Relaxed structures: P63/mmc WS2(0001) on P42/mnm ZnF2(101)

6 cells of WS2(0001) on 2 of ZnF2(101), with [1-100] along [10-1]; the film is strained by +2.7% and −1.4% in the plane and +0.3% along its normal. The learned potential PET-MAD placed the film on the substrate, for up to three pairs of terminations. DFT then relaxed up to 6 Å on each side of the interface, with the rest of the substrate held and the rest of the film rigid, and the same atoms of each slab alone.

The interface (56 F, 48 S, 24 W and 28 Zn atoms), relaxed in r2SCAN+rVV10:
156
Lattice="0 5.6338 0 -9.3659 0 0 0 0 56" pbc="T T F"
F -8.426 0.797 7.392
F -3.743 0.797 7.392
F -7.968 3.614 7.391
F -3.285 3.614 7.391
Zn -7.171 2.051 8.177
Zn -2.488 2.051 8.177
Zn -9.223 4.866 8.18
Zn -4.54 4.866 8.18
F -6.097 0.369 8.85
F -1.415 0.369 8.85
F -5.611 3.182 8.85
F -0.928 3.182 8.85
F -7.942 1.882 10.021
F -3.259 1.882 10.021
F -8.449 4.696 10.022
F -3.766 4.696 10.022
Zn -6.991 0.238 10.716
Zn -2.308 0.238 10.716
Zn -4.719 3.054 10.718
Zn -0.036 3.054 10.718
F -5.601 1.421 11.511
F -0.918 1.421 11.511
F -6.107 4.24 11.51
F -1.424 4.24 11.51
F -7.948 0.152 12.541
F -3.265 0.152 12.541
F -8.443 2.969 12.541
F -3.76 2.969 12.541
Zn -4.683 1.331 13.33
Zn 0 1.331 13.33
Zn -7.024 4.148 13.33
Zn -2.341 4.148 13.33
F -6.101 2.51 14.118
F -1.418 2.51 14.118
F -5.606 5.327 14.118
F -0.923 5.327 14.118
F -8.443 1.228 15.145
F -3.76 1.228 15.145
F -7.948 4.045 15.145
F -3.265 4.045 15.145
Zn -7.024 2.407 15.933
Zn -2.341 2.407 15.933
Zn -4.683 5.224 15.933
Zn 0 5.224 15.933
F -6.101 0.769 16.721
F -1.418 0.769 16.721
F -5.606 3.585 16.721
F -0.923 3.585 16.721
F -7.948 2.304 17.748
F -3.265 2.304 17.748
F -8.443 5.121 17.748
F -3.76 5.121 17.748
Zn -7.024 0.665 18.537
Zn -2.341 0.665 18.537
Zn -4.683 3.482 18.537
Zn 0 3.482 18.537
F -5.606 1.844 19.325
F -0.923 1.844 19.325
F -6.101 4.661 19.325
F -1.418 4.661 19.325
F -7.936 0.581 20.362
F -3.247 0.583 20.364
F -8.459 3.4 20.364
F -3.771 3.397 20.362
Zn -9.343 1.756 21.147
Zn -4.653 1.754 21.149
Zn -7.053 4.571 21.149
Zn -2.363 4.573 21.147
F -5.581 0.091 21.836
F -0.89 0.09 21.841
F -6.125 2.908 21.835
F -1.45 2.907 21.84
F -8.452 1.644 23.015
F -3.792 1.635 23.039
F -7.915 4.451 23.039
F -3.252 4.46 23.016
Zn -6.891 2.729 23.687
Zn -2.24 2.759 23.688
Zn -4.814 5.546 23.687
Zn -0.097 5.577 23.689
F -6.15 1.107 24.412
F -1.392 1.196 24.414
F -5.553 3.922 24.413
F -0.945 4.013 24.413
S -6.655 2.648 26.942
S -3.503 2.644 26.926
S -8.213 5.461 26.926
S -5.06 5.465 26.943
S -0.391 2.638 26.957
S -1.959 5.455 26.957
W -8.202 1.69 28.502
W -5.076 1.697 28.483
W -1.954 1.688 28.503
W -6.639 4.514 28.483
W -3.514 4.507 28.503
W -0.396 4.505 28.503
S -6.634 2.65 30.044
S -3.521 2.639 30.05
S -8.194 5.456 30.049
S -5.081 5.467 30.044
S -0.394 2.64 30.062
S -1.956 5.457 30.062
S -6.638 0.846 33.233
S -3.516 0.846 33.233
S -0.394 0.846 33.233
S -8.199 3.662 33.233
S -5.077 3.662 33.233
S -1.955 3.662 33.233
W -8.199 1.794 34.789
W -5.077 1.794 34.789
W -1.955 1.794 34.789
W -6.638 4.611 34.789
W -3.516 4.611 34.789
W -0.394 4.611 34.789
S -6.638 0.846 36.346
S -3.516 0.846 36.346
S -0.394 0.846 36.346
S -8.199 3.663 36.346
S -5.077 3.663 36.346
S -1.955 3.663 36.346
S -8.199 1.794 39.458
S -5.077 1.794 39.458
S -1.955 1.794 39.458
S -6.638 4.611 39.458
S -3.516 4.611 39.458
S -0.394 4.611 39.458
W -6.638 0.845 41.015
W -3.516 0.845 41.015
W -0.394 0.845 41.015
W -8.199 3.662 41.015
W -5.077 3.662 41.015
W -1.955 3.662 41.015
S -8.198 1.793 42.573
S -5.077 1.793 42.573
S -1.954 1.793 42.573
S -6.638 4.61 42.573
S -3.516 4.61 42.573
S -0.394 4.61 42.573
S -6.64 0.85 45.631
S -3.518 0.85 45.631
S -0.396 0.85 45.631
S -8.201 3.666 45.631
S -5.079 3.666 45.631
S -1.957 3.666 45.631
W -8.202 1.797 47.187
W -5.08 1.797 47.187
W -1.958 1.797 47.187
W -6.641 4.614 47.187
W -3.519 4.614 47.187
W -0.397 4.614 47.187
S -6.639 0.85 48.744
S -3.517 0.85 48.744
S -0.395 0.85 48.744
S -8.2 3.667 48.744
S -5.078 3.667 48.744
S -1.956 3.667 48.744

The strained slab of P63/mmc WS2(0001) alone (48 S and 24 W atoms), relaxed in r2SCAN+rVV10:
72
Lattice="0 5.6338 0 -9.3659 0 0 0 0 35.84" pbc="T T F"
S -6.64 2.625 7.048
S -3.518 2.625 7.048
S -0.396 2.625 7.048
S -8.201 5.442 7.048
S -5.079 5.442 7.048
S -1.957 5.442 7.048
W -8.201 1.674 8.603
W -5.079 1.674 8.603
W -1.957 1.674 8.603
W -6.64 4.491 8.603
W -3.518 4.491 8.603
W -0.396 4.491 8.603
S -6.64 2.625 10.157
S -3.518 2.625 10.157
S -0.396 2.625 10.157
S -8.201 5.441 10.157
S -5.079 5.441 10.157
S -1.957 5.441 10.157
S -6.638 0.785 13.224
S -3.516 0.785 13.224
S -0.394 0.785 13.224
S -8.199 3.601 13.224
S -5.077 3.601 13.224
S -1.955 3.601 13.224
W -8.199 1.733 14.78
W -5.077 1.733 14.78
W -1.955 1.733 14.78
W -6.638 4.55 14.78
W -3.516 4.55 14.78
W -0.394 4.55 14.78
S -6.638 0.785 16.336
S -3.516 0.785 16.336
S -0.394 0.785 16.336
S -8.199 3.602 16.336
S -5.077 3.602 16.336
S -1.955 3.602 16.336
S -8.198 1.733 19.449
S -5.076 1.733 19.449
S -1.954 1.733 19.449
S -6.637 4.55 19.449
S -3.515 4.55 19.449
S -0.393 4.55 19.449
W -6.637 0.784 21.006
W -3.515 0.784 21.006
W -0.393 0.784 21.006
W -8.198 3.601 21.006
W -5.076 3.601 21.006
W -1.954 3.601 21.006
S -8.198 1.732 22.564
S -5.076 1.732 22.564
S -1.954 1.732 22.564
S -6.637 4.549 22.564
S -3.515 4.549 22.564
S -0.393 4.549 22.564
S -6.64 0.789 25.622
S -3.518 0.789 25.622
S -0.396 0.789 25.622
S -8.201 3.605 25.622
S -5.079 3.605 25.622
S -1.957 3.605 25.622
W -8.201 1.736 27.178
W -5.079 1.736 27.178
W -1.957 1.736 27.178
W -6.64 4.553 27.178
W -3.518 4.553 27.178
W -0.396 4.553 27.178
S -6.638 0.789 28.735
S -3.517 0.789 28.735
S -0.395 0.789 28.735
S -8.2 3.606 28.735
S -5.077 3.606 28.735
S -1.956 3.606 28.735
